Relaxed surfaces of Ca2LaTaO6 (P21)

Miller indices refer to the conventional cell with roughly a = 5.7 Å, b = 5.9 Å, c = 8.2 Å, beta = 90.1°. A slab's termination, or an adsorbate's site, needn't be the most stable one. Unless it was free, the lattice is the bulk crystal's, which may come from another functional.

A (100) slab (8 Ca, 4 La, 24 O and 4 Ta atoms), relaxed in r2SCAN:
40
Lattice="5.8895 0 0 0 8.1723 0 0 0 26.5162" pbc="T T F"
O 3.537 5.958 8.047
O 0.332 0.211 8.291
O 4.044 2.005 8.341
O 0.497 3.713 8.684
La 2.813 7.972 8.721
Ca 2.816 3.948 8.795
Ca 5.631 6.042 8.808
Ta 5.804 1.937 9.077
O 1.667 1.546 10.098
O 1.61 6.533 10.315
O 4.412 6.948 10.6
O 5.088 1.878 10.849
O 3.441 4.302 10.999
Ta 2.999 6.059 11.702
Ca 3.011 2.085 11.796
La 0.327 8.123 11.785
Ca 5.602 3.921 12.139
O 2.679 7.986 12.465
O 1.414 5.454 12.809
O 1.224 2.428 13.261
O 4.168 5.693 13.255
O 4.359 2.667 13.707
O 5.624 0.135 14.051
Ca 2.658 4.2 14.378
Ca 0.066 6.035 14.72
La 3.272 8.17 14.732
Ta 0.054 2.062 14.815
O 0.497 3.819 15.517
O 2.143 6.243 15.667
O 1.467 1.173 15.916
O 4.554 1.588 16.201
O 4.612 6.574 16.418
Ta 2.859 6.184 17.44
Ca 2.687 2.078 17.708
Ca 5.761 4.173 17.722
La 5.757 0.149 17.795
O 3.442 4.408 17.832
O 1.099 6.116 18.176
O 3.277 7.91 18.225
O 0.592 2.163 18.469

A (001) slab (8 Ca, 4 La, 24 O and 4 Ta atoms), relaxed in r2SCAN with the first 17 atoms held:
40
Lattice="5.6671 0 0 0 5.8895 0 0 0 30.6751" pbc="T T F"
La 1.306 0.315 12.115
La 4.312 3.26 12.073
O 3.62 5.65 12.243
O 5.261 1.624 13.561
O 0.155 4.799 13.685
Ta 4.215 0.004 14.218
Ca 1.393 2.949 14.225
O 2.572 1.018 14.529
O 3.288 4.21 14.683
O 4.898 0.38 15.992
Ca 1.444 5.599 16.122
Ca 4.15 2.654 16.238
O 0.695 3.325 16.368
O 2.305 1.266 17.678
O 3.021 3.963 17.832
Ca 4.2 0.005 18.136
Ta 1.378 2.949 18.142
O 4.821 0.403 7.88
O 0.88 3.3 8.173
Ca 1.133 5.596 8.223
Ca 4.435 2.499 8.26
O 2.265 1.179 9.609
O 3.17 3.835 9.726
Ca 4.164 5.857 9.949
Ta 1.468 2.932 9.963
O 5.433 1.909 10.446
O 0.442 4.632 10.516
O 1.978 2.723 11.968
O 5.458 1.818 18.734
O 0.305 4.545 18.803
O 1.972 2.74 20.14
La 1.221 0.331 20.317
La 4.321 3.196 20.336
O 3.609 5.718 20.326
O 0.083 4.749 21.778
O 5.349 1.544 21.858
Ta 4.063 0.012 22.14
O 2.609 1.101 22.542
Ca 1.442 3.044 22.495
O 3.321 4.254 22.673

A (010) slab (8 Ca, 4 La, 24 O and 4 Ta atoms), relaxed in r2SCAN with the first 16 atoms held:
40
Lattice="5.6671 0 0 0.0247 8.1722 0 0 0 27.0605" pbc="T T F"
O 2.023 0.149 11.846
Ca 4.199 4.028 11.795
Ta 1.428 2.124 12.09
Ca 1.442 6.041 12.09
La 4.336 0.021 12.4
O 0.744 3.898 12.466
O 3.07 2.435 13.103
O 3.337 5.584 13.351
O 0.382 1.466 13.71
O 0.204 6.581 13.94
Ca 1.493 4.144 14.739
O 3.669 8.023 14.791
Ca 4.25 2.131 15.035
Ta 4.264 6.048 15.034
La 1.355 8.151 15.345
O 4.948 4.274 15.41
O 0.737 1.91 8.238
O 0.181 6.317 8.23
Ca 1.222 4.037 8.967
O 3.717 7.997 8.982
Ca 4.301 2.04 9.053
La 1.343 0.085 9.274
O 4.663 4.224 9.438
Ta 4.341 6.164 9.352
O 2.503 5.744 9.976
O 2.398 2.599 10.476
O 5.452 1.599 11.016
O 5.2 6.508 10.972
O 2.319 2.535 16.132
O 2.601 5.776 16.06
O 5.366 6.721 16.622
O 5.514 1.601 16.969
Ta 1.585 2.197 17.802
Ca 4.346 4.135 17.837
O 1.813 0.164 17.929
Ca 1.564 5.984 18.082
La 4.219 8.096 18.242
O 0.841 3.835 18.392
O 3.223 2.269 18.745
O 3.658 6.059 18.858

A (011) slab (12 Ca, 6 La, 36 O and 6 Ta atoms), relaxed in r2SCAN with the first 22 atoms held:
60
Lattice="5.6671 0 0 0.0247 10.0733 0 0 0 29.8715" pbc="T T F"
Ca 4.25 8.618 12.495
Ca 1.417 3.439 12.598
O 2.355 9.727 13.251
Ca 4.174 1.633 13.536
O 3.645 6.626 13.63
O 0.179 4.959 13.783
O 3.313 3.805 13.889
La 1.331 7.054 14.005
O 0.719 1.92 14.156
O 5.488 9.262 14.312
Ta 1.403 0.261 14.888
Ta 4.239 5.166 14.983
O 3.045 1.105 15.529
O 2.023 8.589 15.845
Ca 1.468 3.449 15.857
O 5.285 6.647 15.913
O 2.597 5.507 15.987
O 4.923 3.947 16.325
La 4.336 8.81 16.37
O 0.357 0.674 16.587
Ca 4.225 1.988 17.273
Ca 1.417 6.883 17.376
Ca 1.798 0.412 8.144
O 3.055 2.366 8.564
O 2.5 6.306 8.597
O 0.177 1.594 8.959
Ca 4.293 7.829 9.01
La 1.304 3.693 9.293
O 0.883 8.598 9.258
O 3.498 9.963 9.399
O 5.52 5.913 9.532
Ta 1.481 6.91 10.05
Ta 4.179 1.605 10.061
O 5.159 3.255 10.919
O 3.117 7.57 10.905
O 1.981 5.079 11.084
O 2.574 2.042 11.18
Ca 1.434 10.017 11.202
O 4.929 0.564 11.578
La 4.33 5.388 11.57
O 0.421 7.416 11.812
O 2.395 3.331 18.129
Ca 4.072 5.127 18.21
O 3.685 0.035 18.461
O 3.306 7.28 18.645
O 0.24 8.355 18.614
La 1.343 0.379 18.889
O 0.536 5.361 19
O 5.508 2.549 19.075
Ta 1.343 3.739 19.756
Ta 4.252 8.62 19.84
Ca 1.454 7.077 20.312
O 2.129 2.086 20.548
O 2.742 4.902 20.541
O 2.606 8.967 20.691
O 5.341 10.062 20.655
La 4.347 1.939 20.969
O 5.012 7.348 21.104
O 0.096 3.829 21.41
Ca 4.412 5.444 21.773

A (11-2) slab (16 Ca, 8 La, 48 O and 8 Ta atoms), relaxed in r2SCAN with the first 33 atoms held:
80
Lattice="8.1733 0 0 0.3315 11.5412 0 0 0 27.6163" pbc="T T F"
O 5.348 11.218 11.62
O 7.42 9.311 11.779
Ca 7.174 0.584 12.18
Ca 2.999 0.566 12.328
O 7.271 4.276 12.256
Ca 1.457 9.441 12.34
Ta 5.552 9.43 12.339
O 3.523 2.868 12.433
Ca 1.301 3.539 12.457
Ta 5.379 3.55 12.458
La 7.792 6.613 12.492
La 3.586 6.671 12.61
O 3.648 9.334 12.998
O 5.788 7.61 13.31
O 6.124 2.13 13.547
O 1.775 5.457 13.616
O 1.052 11.347 13.603
O 4.971 4.662 14.013
O 0.861 8.015 14.139
O 5.993 10.29 14.132
O 1.087 2.561 14.511
O 3.159 0.653 14.671
Ca 3.245 3.467 15.072
O 3.342 7.16 15.147
Ta 1.291 0.773 15.231
Ca 5.369 0.783 15.232
Ca 7.243 3.45 15.219
O 7.767 5.752 15.324
Ta 1.45 6.434 15.35
Ca 5.544 6.423 15.349
La 3.862 9.497 15.384
La 7.83 9.554 15.502
O 7.561 0.677 15.89
O 0.647 5.209 8.036
O 0.602 2.081 8.452
O 1.206 8.126 8.491
O 5.464 4.362 8.602
O 3.233 6.37 9.1
Ta 1.284 6.378 9.283
La 7.503 3.791 9.462
Ca 5.439 6.439 9.461
Ca 5.238 0.665 9.646
O 3.035 1.179 9.565
La 3.541 3.776 9.586
Ca 3.064 8.737 9.583
Ca 7.93 9.262 9.644
O 7.738 11.532 9.626
Ta 1.101 0.781 9.672
O 7.595 6.623 10.101
O 1.91 10.48 10.325
O 1.532 4.719 10.526
O 5.033 8.475 10.667
O 5.712 2.493 10.754
O 1.799 7.533 11.219
O 0.844 1.633 11.296
O 4.78 5.124 11.283
O 1.846 10.489 16.224
O 5.103 2.798 16.341
O 2.195 4.974 16.429
O 6.087 8.276 16.484
O 1.767 1.67 17.021
O 5.075 10.915 16.963
O 1.157 7.409 17.053
O 5.372 5.447 17.353
Ca 3.489 6.41 17.85
Ca 7.328 6.421 17.78
O 7.611 9.949 17.941
Ca 1.536 3.587 18.01
Ta 5.415 3.56 18.008
O 7.414 3.848 17.955
O 3.809 8.648 18.02
La 7.682 0.63 18.319
Ta 5.71 9.218 18.34
Ca 1.661 9.367 18.304
La 3.587 0.527 18.613
O 3.672 3.918 18.742
O 5.678 1.93 18.966
O 6.329 7.736 19.238
O 1.772 11.418 19.246
O 5.314 10.536 19.613
